Relaxed surfaces of Ba4Zr4Al14Te (P-3m1)

Miller indices refer to the conventional cell with roughly a = 5.3 Å, c = 26.8 Å. A slab's termination, or an adsorbate's site, needn't be the most stable one. Unless it was free, the lattice is the bulk crystal's, which may come from another functional.

A (0001) slab (14 Al, 4 Ba, 1 Te and 4 Zr atoms, net moment 0.2 μB), relaxed in r2SCAN:
23
Lattice="5.2518 0 0 -2.6259 4.5482 0 0 0 38.381" pbc="T T F"
Ba 2.626 1.516 7.991
Al 0 1.544 10.382
Al -1.289 3.776 10.382
Al 1.289 3.776 10.382
Zr 2.626 1.516 11.91
Al 0 0 12.498
Zr 0 3.032 13.138
Al 1.34 0.774 14.623
Al 3.912 0.774 14.623
Al 2.626 3.001 14.623
Ba 0 3.032 17.29
Te 0 0 19.19
Ba 2.626 1.516 21.091
Al 0 1.547 23.758
Al -1.286 3.775 23.758
Al 1.286 3.775 23.758
Zr 2.626 1.516 25.243
Al 0 0 25.883
Zr 0 3.032 26.471
Al 1.337 0.772 27.999
Al 3.915 0.772 27.999
Al 2.626 3.004 27.999
Ba 0 3.032 30.39

A (10-12) slab (42 Al, 12 Ba, 3 Te and 12 Zr atoms, net moment 0.5 μB), relaxed in r2SCAN with the first 33 atoms held:
69
Lattice="5.2518 0 0 0 28.0432 0 0 0 28.666" pbc="T T F"
Al 1.34 21.021 12.119
Al 3.911 21.021 12.119
Al 1.286 2.596 12.245
Al 3.966 2.596 12.245
Al 2.626 4.857 12.202
Al 1.288 7.115 12.16
Al 3.964 7.115 12.16
Al 1.338 16.502 12.204
Al 3.914 16.502 12.204
Al 0 18.76 12.161
Ba 0 13.429 13.539
Ba 2.626 27.382 13.515
Zr 0 4.922 13.827
Zr 2.626 18.859 13.798
Al 2.626 15.779 14.314
Al 0 20.268 14.315
Te 0 25.093 14.333
Al 0 1.874 14.351
Al 2.626 6.363 14.352
Zr 0 17.22 14.839
Zr 2.626 3.283 14.868
Ba 0 8.713 15.127
Ba 2.626 22.803 15.151
Al 1.286 19.546 16.421
Al 3.966 19.546 16.421
Al 1.34 1.121 16.547
Al 3.911 1.121 16.547
Al 0 3.382 16.505
Al 1.338 5.64 16.462
Al 3.914 5.64 16.462
Al 1.288 15.027 16.506
Al 3.964 15.027 16.506
Al 2.626 17.285 16.464
Al 1.323 4.196 7.907
Al 3.929 4.196 7.907
Al 1.317 18.284 7.921
Al 3.935 18.284 7.921
Al 0 6.421 8.045
Ba 2.626 15.156 9.067
Ba 0 0.839 9.3
Zr 2.626 6.384 9.588
Zr 0 20.36 9.676
Al 2.626 21.606 9.82
Al 0 17.319 9.947
Al 2.626 3.388 10.014
Al 0 7.974 10
Te 2.626 26.607 10.112
Zr 0 4.738 10.642
Zr 2.626 18.688 10.588
Ba 0 24.275 10.794
Ba 2.626 10.167 10.859
Ba 2.626 11.975 17.806
Ba 0 25.91 17.872
Zr 0 17.404 18.024
Zr 2.626 3.454 18.078
Te 2.626 23.578 18.554
Al 0 4.823 18.719
Al 0 14.168 18.666
Al 2.626 18.754 18.652
Al 2.626 0.536 18.846
Zr 0 1.782 18.99
Zr 2.626 15.758 19.078
Ba 0 21.303 19.366
Ba 2.626 6.986 19.599
Al 0 15.721 20.62
Al 1.317 3.858 20.745
Al 3.935 3.858 20.745
Al 1.323 17.946 20.759
Al 3.929 17.946 20.759

A (11-20) slab (56 Al, 16 Ba, 4 Te and 16 Zr atoms, net moment 0.2 μB), relaxed in r2SCAN:
92
Lattice="9.0964 0 0 0 27.0418 0 0 0 29.4792" pbc="T T F"
Al 4.11 2.984 9.53
Al 5.307 6.915 9.497
Al 3.789 16.551 9.51
Al 4.986 20.481 9.538
Al 1.773 2.889 10.678
Al 7.641 7.039 10.66
Ba 3.155 9.387 10.711
Ba 5.94 14.079 10.726
Al 1.455 16.428 10.673
Al 7.323 20.578 10.686
Al 0.153 4.954 10.771
Al 8.943 18.513 10.782
Ba 6.328 0.232 10.927
Zr 6.209 4.376 10.888
Zr 3.194 5.538 10.887
Zr 5.902 17.929 10.898
Zr 2.887 19.091 10.897
Ba 2.769 23.234 10.93
Te 0 25.254 11.169
Al 0.861 7.075 12.037
Al 8.235 16.393 12.05
Al 3.936 2.866 12.097
Al 8.533 2.861 12.054
Al 5.464 7.078 12.078
Al 3.632 16.391 12.092
Al 0.563 20.608 12.062
Al 5.161 20.602 12.105
Ba 7.666 9.556 13.342
Te 4.548 25.256 13.282
Ba 1.608 0.166 13.431
Al 6.281 2.881 13.403
Zr 1.677 4.342 13.431
Al 4.701 4.98 13.424
Zr 7.721 5.59 13.439
Al 3.119 7.086 13.404
Ba 1.429 13.915 13.355
Al 5.977 16.384 13.417
Zr 1.376 17.88 13.45
Al 4.395 18.49 13.435
Zr 7.419 19.128 13.44
Al 2.815 20.59 13.411
Ba 7.488 23.304 13.434
Al 8.504 2.88 14.687
Al 0.886 7.087 14.685
Al 8.21 16.385 14.698
Al 0.592 20.592 14.695
Al 3.956 2.88 14.784
Al 5.434 7.087 14.782
Al 3.662 16.385 14.794
Al 5.14 20.592 14.792
Ba 6.156 0.168 16.045
Zr 6.225 4.344 16.039
Al 0.153 4.982 16.044
Zr 3.173 5.592 16.029
Zr 5.924 17.881 16.04
Zr 2.871 19.13 16.048
Ba 2.94 23.306 16.048
Al 1.733 2.882 16.069
Al 7.667 7.088 16.062
Ba 3.119 9.557 16.124
Ba 5.979 13.916 16.137
Al 1.429 16.386 16.075
Al 8.943 18.492 16.055
Al 7.364 20.591 16.076
Te 0 25.258 16.197
Al 3.985 2.864 17.417
Al 8.484 2.87 17.374
Al 0.916 7.081 17.388
Al 5.409 7.079 17.43
Al 3.687 16.397 17.442
Al 8.18 16.394 17.401
Al 0.613 20.606 17.382
Al 5.111 20.611 17.425
Te 4.548 25.26 18.31
Ba 1.78 0.238 18.549
Zr 1.661 4.381 18.582
Zr 7.742 5.543 18.581
Zr 1.354 17.934 18.592
Zr 7.436 19.096 18.591
Ba 7.317 23.24 18.553
Al 4.701 4.959 18.698
Al 4.395 18.518 18.708
Al 6.321 2.894 18.793
Al 3.093 7.044 18.806
Ba 7.705 9.393 18.754
Ba 1.394 14.085 18.768
Al 6.003 16.433 18.82
Al 2.775 20.583 18.801
Al 8.658 2.99 19.941
Al 0.438 20.488 19.949
Al 0.759 6.921 19.969
Al 8.337 16.557 19.982

A (11-21) slab (56 Al, 16 Ba, 4 Te and 16 Zr atoms, net moment 1.4 μB), relaxed in r2SCAN:
92
Lattice="9.0964 0 0 4.5482 26.6565 0 0 0 27.9399" pbc="T T F"
Al 3.796 18.025 7.804
Al 4.99 21.901 8.276
Ba 5.97 15.485 8.693
Al 10.558 17.752 8.945
Al 8.652 4.628 9.311
Zr 5.911 19.223 9.343
Al 8.953 19.818 9.282
Al 7.328 21.875 9.428
Zr 11.991 20.368 9.473
Al 9.848 8.53 9.715
Ba 11.87 24.458 9.937
Al 3.64 17.537 10.35
Al 8.242 17.574 10.311
Ba 1.768 1.762 10.373
Al 6.314 4.402 10.441
Te 9.093 26.412 10.394
Zr 1.651 5.859 10.82
Al 4.688 6.439 10.755
Al 5.168 21.732 10.842
Al 9.668 21.743 10.803
Al 3.085 8.526 10.89
Zr 7.729 7.012 10.953
Ba 7.609 10.827 11.134
Ba 10.479 15 11.339
Al 5.986 17.398 11.667
Al 3.975 4.223 11.811
Al 8.473 4.224 11.851
Zr 10.48 18.881 11.872
Al 4.4 19.481 11.922
Zr 7.429 20.123 12.004
Al 11.92 21.573 12.138
Al 5.392 8.383 12.274
Al 9.995 8.409 12.301
Ba 7.498 24.247 12.461
Te 4.547 26.173 12.519
Ba 6.147 1.411 12.882
Al 8.218 17.264 12.944
Al 3.667 17.235 13.034
Al 1.722 4.09 13.151
Zr 6.214 5.536 13.344
Al 9.237 6.171 13.407
Al 9.699 21.43 13.416
Zr 3.163 6.778 13.496
Al 5.151 21.413 13.51
Al 7.658 8.269 13.627
Ba 3.089 10.691 13.841
Ba 6.007 14.673 14.099
Al 10.535 17.094 14.313
Al 3.945 3.95 14.43
Zr 5.933 18.585 14.444
Al 8.494 3.933 14.524
Al 8.956 19.192 14.533
Zr 11.979 19.827 14.596
Al 7.374 21.273 14.788
Al 5.43 8.128 14.906
Al 9.975 8.099 14.996
Ba 12.045 23.952 15.058
Te 9.097 25.847 15.421
Ba 1.599 1.116 15.479
Al 8.198 16.954 15.639
Al 3.705 16.98 15.666
Al 6.272 3.791 15.802
Zr 1.668 5.24 15.936
Al 4.697 5.882 16.018
Zr 7.713 6.482 16.068
Al 5.121 21.14 16.129
Al 9.72 21.139 16.089
Al 3.11 7.966 16.273
Ba 7.714 10.363 16.6
Ba 10.584 14.536 16.806
Al 6.012 16.837 17.05
Zr 10.463 18.351 16.987
Al 3.928 3.631 17.098
Al 8.524 3.62 17.137
Zr 7.446 19.504 17.12
Al 4.408 18.924 17.185
Al 11.879 20.961 17.498
Te 4.552 25.607 17.546
Al 5.456 7.827 17.59
Al 9.95 7.789 17.629
Ba 7.328 23.601 17.567
Ba 6.323 0.905 18.003
Al 8.345 16.833 18.225
Al 1.768 3.488 18.512
Zr 6.202 4.995 18.467
Zr 3.185 6.14 18.596
Al 9.54 20.735 18.629
Al 9.24 5.546 18.658
Al 7.635 7.612 18.995
Ba 3.126 9.878 19.247
Al 4.106 3.462 19.664
Al 5.301 7.338 20.136

A (01-11) slab (42 Al, 12 Ba, 3 Te and 12 Zr atoms, net moment 0.6 μB), relaxed in r2SCAN:
69
Lattice="5.2518 0 0 -2.6259 26.914 0 0 0 29.8056" pbc="T T F"
Al 1.281 9.264 8.029
Al 3.971 9.264 8.029
Al 2.626 4.912 8.109
Zr 0 6.397 8.087
Ba 0 2.437 8.915
Al 2.626 7.315 9.263
Ba 0 12.055 9.899
Zr 2.626 20.138 10.326
Al -1.338 22.993 10.281
Al 1.338 22.993 10.281
Al 2.626 9.675 10.369
Al 0 18.632 10.35
Al 1.301 5.397 10.461
Al 3.951 5.397 10.461
Te 2.626 0.867 10.573
Zr 0 8.172 10.651
Ba 2.626 16.333 10.952
Al 0 21.048 11.515
Ba 2.626 26.046 12.181
Zr 2.626 7.256 12.45
Al 1.343 10.069 12.602
Al 3.908 10.069 12.602
Al 0 23.402 12.619
Al 0 5.766 12.661
Al -1.324 19.124 12.694
Al 1.324 19.124 12.694
Zr 2.626 21.924 12.878
Ba 2.626 3.18 13.173
Al 0 8.141 13.782
Ba 2.626 12.917 14.462
Zr 0 20.982 14.682
Al -1.28 23.772 14.847
Al 1.28 23.772 14.847
Te 0 1.537 14.903
Al 0 10.518 14.902
Al 2.626 19.47 14.904
Al 1.346 6.216 14.958
Al 3.905 6.216 14.958
Zr 2.626 9.007 15.124
Ba 0 17.072 15.343
Al 2.626 21.847 16.023
Ba 0 26.808 16.633
Zr 0 8.065 16.927
Al 1.302 10.864 17.112
Al 3.95 10.864 17.112
Al 2.626 24.222 17.145
Al 2.626 6.586 17.186
Al -1.282 19.919 17.204
Al 1.282 19.919 17.204
Zr 0 22.732 17.356
Ba 0 3.942 17.625
Al 2.626 8.941 18.29
Ba 0 13.656 18.854
Te 2.626 2.207 19.233
Zr 2.626 21.817 19.154
Al -1.325 24.591 19.344
Al 1.325 24.591 19.344
Al 0 20.313 19.437
Al 1.288 6.996 19.525
Al 3.964 6.996 19.525
Zr 0 9.851 19.48
Al 2.626 11.356 19.455
Ba 2.626 17.933 19.907
Al 0 22.674 20.543
Ba 0 0.638 20.89
Zr 2.626 23.592 21.718
Al 0 25.077 21.696
Al -1.345 20.725 21.777
Al 1.345 20.725 21.777

A (20-23) slab (70 Al, 20 Ba, 5 Te and 20 Zr atoms, net moment 0.2 μB), relaxed in r2SCAN:
115
Lattice="5.2518 0 0 2.6259 54.7803 0 0 0 26.8546" pbc="T T F"
Zr 2.626 6.633 8.113
Al 5.252 7.871 8.072
Al 3.938 35.428 8.157
Al 6.566 35.428 8.157
Ba 5.252 1.09 8.336
Al 2.626 33.133 8.55
Al 2.626 3.788 8.554
Al 3.948 30.883 8.736
Al 6.556 30.883 8.736
Ba 2.626 10.307 8.751
Al 1.307 21.309 9.134
Al 3.945 21.309 9.134
Ba 5.252 42.224 9.077
Zr 2.626 47.423 9.067
Al 5.252 48.658 9.07
Te 5.252 53.679 9.145
Zr 5.252 5.091 9.235
Al 2.626 44.541 9.481
Al 5.252 19.031 9.557
Al 1.319 16.778 9.723
Al 3.933 16.778 9.723
Zr 5.252 33.411 10.022
Ba 2.626 51.4 9.956
Zr 5.252 45.887 10.207
Ba 2.626 27.86 10.434
Al 2.626 34.893 10.434
Al 1.278 7.552 10.471
Al 3.973 7.552 10.471
Al 2.626 5.313 10.743
Al 1.288 3.089 10.938
Al 3.963 3.089 10.938
Ba 5.252 37.326 10.921
Zr 2.626 19.314 11.004
Al 5.252 30.464 10.953
Al 5.252 20.8 11.423
Zr 2.626 31.874 11.357
Al 3.973 48.325 11.418
Al 6.531 48.325 11.418
Ba 5.252 13.891 11.485
Te 5.252 25.8 11.455
Al 2.626 46.093 11.688
Al 2.626 16.316 11.935
Al 3.961 43.856 11.886
Al 6.543 43.856 11.886
Ba 2.626 23.478 12.033
Zr 5.252 5.519 12.383
Zr 5.252 17.77 12.354
Ba 5.252 54.712 12.503
Al 3.916 34.386 12.61
Al 6.588 34.386 12.61
Al 2.626 6.959 12.781
Al 5.252 32.18 12.945
Al 5.252 2.503 13.118
Al 3.915 29.968 13.259
Al 6.589 29.968 13.259
Zr 5.252 46.313 13.335
Ba 5.252 9.397 13.359
Te 2.626 52.515 13.427
Zr 2.626 3.936 13.52
Ba 2.626 40.851 13.496
Al 1.289 20.281 13.596
Al 3.963 20.281 13.596
Al 2.626 47.746 13.736
Al 2.626 18.069 13.91
Al 5.252 43.29 14.073
Al 1.29 15.862 14.245
Al 3.962 15.862 14.245
Ba 5.252 50.317 14.352
Zr 2.626 32.479 14.501
Zr 2.626 44.73 14.472
Ba 5.252 26.771 14.822
Al 5.252 33.933 14.92
Al 1.335 6.393 14.969
Al 3.917 6.393 14.969
Al 5.252 4.156 15.167
Al 1.347 1.924 15.437
Al 3.905 1.924 15.437
Te 2.626 24.449 15.4
Al 2.626 29.449 15.432
Ba 2.626 36.357 15.369
Zr 5.252 18.375 15.497
Ba 2.626 12.923 15.934
Al 2.626 19.784 15.901
Zr 5.252 30.935 15.851
Al 3.914 47.16 15.917
Al 6.589 47.16 15.917
Al 5.252 44.936 16.112
Al 5.252 15.356 16.42
Ba 5.252 22.389 16.421
Al 3.904 42.697 16.383
Al 6.599 42.697 16.383
Zr 2.626 4.362 16.647
Zr 2.626 16.838 16.832
Ba 2.626 53.629 16.898
Al 3.945 33.471 17.132
Al 6.559 33.471 17.132
Al 2.626 31.217 17.298
Al 5.252 5.708 17.374
Zr 2.626 45.158 17.619
Al 3.933 28.94 17.721
Al 6.571 28.94 17.721
Te 5.252 51.35 17.71
Al 2.626 1.591 17.785
Zr 5.252 2.826 17.788
Ba 2.626 8.025 17.778
Al 1.322 19.365 18.119
Al 3.93 19.365 18.119
Ba 5.252 39.942 18.104
Al 5.252 17.116 18.305
Al 5.252 46.461 18.3
Ba 2.626 49.159 18.519
Al 1.312 14.821 18.698
Al 3.94 14.821 18.698
Zr 5.252 43.616 18.741
Al 2.626 42.378 18.783

A (10-11) slab (42 Al, 12 Ba, 3 Te and 12 Zr atoms, net moment 3.4 μB), relaxed in r2SCAN:
69
Lattice="5.2518 0 0 2.6259 26.914 0 0 0 28.281" pbc="T T F"
Al 5.252 8.092 7.962
Al 3.944 21.727 7.953
Al 6.56 21.727 7.953
Zr 2.626 6.844 8.117
Ba 2.626 10.537 8.387
Al 5.252 19.471 8.494
Ba 5.252 1.366 8.814
Al 2.626 4.057 8.829
Al 3.933 17.235 8.793
Al 6.571 17.235 8.793
Zr 5.252 5.428 9.381
Zr 2.626 19.823 9.93
Te 5.252 26.251 9.877
Al 5.252 21.34 10.258
Al 1.276 7.99 10.368
Al 3.975 7.99 10.368
Ba 5.252 14.475 10.702
Ba 2.626 24.004 10.747
Al 2.626 5.789 10.861
Al 2.626 16.873 11.019
Al 1.291 3.589 11.27
Al 3.961 3.589 11.27
Zr 5.252 18.394 11.36
Zr 5.252 6.163 12.471
Al 3.961 20.964 12.457
Al 6.543 20.964 12.457
Al 2.626 7.655 12.712
Al 2.626 18.756 12.884
Ba 5.252 10.097 13.011
Ba 2.626 0.599 13.119
Al 3.968 16.568 13.356
Al 6.536 16.568 13.356
Al 5.252 3.256 13.504
Zr 2.626 4.691 13.781
Te 2.626 25.377 14.14
Zr 5.252 19.148 14.5
Al 2.626 20.584 14.777
Al 1.342 7.271 14.925
Al 3.91 7.271 14.925
Ba 5.252 23.241 15.162
Ba 2.626 13.742 15.27
Al 5.252 5.084 15.397
Al 5.252 16.185 15.569
Al 1.335 2.875 15.824
Al 3.917 2.875 15.824
Zr 2.626 17.677 15.81
Zr 2.626 5.446 16.921
Al 3.917 20.25 17.011
Al 6.587 20.25 17.011
Al 5.252 6.967 17.262
Al 5.252 18.05 17.42
Ba 2.626 26.75 17.534
Ba 2.626 9.365 17.579
Al 3.902 15.85 17.913
Al 6.601 15.85 17.913
Al 2.626 2.5 18.023
Zr 5.252 4.017 18.351
Te 5.252 24.503 18.404
Zr 2.626 18.412 18.9
Al 1.307 6.604 19.488
Al 3.945 6.604 19.488
Al 5.252 19.783 19.452
Ba 2.626 22.473 19.467
Al 2.626 4.369 19.787
Ba 5.252 13.302 19.894
Zr 5.252 16.995 20.164
Al 1.318 2.113 20.328
Al 3.934 2.113 20.328
Al 2.626 15.748 20.319

A (10-12) slab (42 Al, 12 Ba, 3 Te and 12 Zr atoms, net moment 2.1 μB), relaxed in r2SCAN with the first 23 atoms held:
69
Lattice="5.2518 0 0 0 28.0432 0 0 0 27.4364" pbc="T T F"
Ba 0 13.429 12.226
Ba 2.626 27.382 12.202
Zr 0 4.922 12.514
Zr 2.626 18.859 12.485
Al 0 1.874 13.038
Al 2.626 6.363 13.039
Al 2.626 15.779 13.001
Al 0 20.268 13.002
Te 0 25.093 13.02
Zr 0 17.22 13.526
Zr 2.626 3.283 13.555
Ba 0 8.713 13.814
Ba 2.626 22.803 13.838
Al 1.338 5.64 15.149
Al 3.914 5.64 15.149
Al 1.286 19.546 15.108
Al 3.966 19.546 15.108
Al 1.34 1.121 15.234
Al 3.911 1.121 15.234
Al 0 3.382 15.191
Al 1.288 15.027 15.193
Al 3.964 15.027 15.193
Al 2.626 17.285 15.151
Ba 2.626 15.122 7.935
Ba 0 0.776 8.181
Zr 0 20.315 8.33
Zr 2.626 6.35 8.361
Al 0 7.591 8.421
Al 2.626 21.55 8.436
Al 0 17.414 8.51
Al 2.626 3.478 8.573
Te 2.626 26.557 8.801
Ba 2.626 10.024 9.228
Zr 2.626 18.691 9.344
Zr 0 4.732 9.355
Ba 0 24.223 9.506
Al 1.348 21.026 10.745
Al 3.903 21.026 10.745
Al 1.279 7.101 10.773
Al 3.973 7.101 10.773
Al 0 18.778 10.832
Al 1.292 2.603 10.902
Al 3.96 2.603 10.902
Al 2.626 4.845 10.878
Al 1.333 16.528 10.858
Al 3.919 16.528 10.858
Ba 2.626 11.972 16.564
Ba 0 25.851 16.558
Zr 0 17.406 16.749
Zr 2.626 3.469 16.767
Te 2.626 23.513 17.19
Al 2.626 0.374 17.346
Al 0 14.349 17.325
Al 2.626 18.77 17.329
Al 0 4.912 17.383
Zr 0 1.817 17.925
Zr 2.626 15.752 17.882
Ba 0 21.335 18.081
Ba 2.626 7.171 18.158
Al 2.626 1.916 19.402
Al 0 15.866 19.406
Al 1.306 4.157 19.502
Al 3.946 4.157 19.502
Al 1.311 13.537 19.513
Al 3.941 13.537 19.513
Al 1.322 18.116 19.478
Al 3.93 18.116 19.478
Al 1.318 27.658 19.569
Al 3.933 27.658 19.569
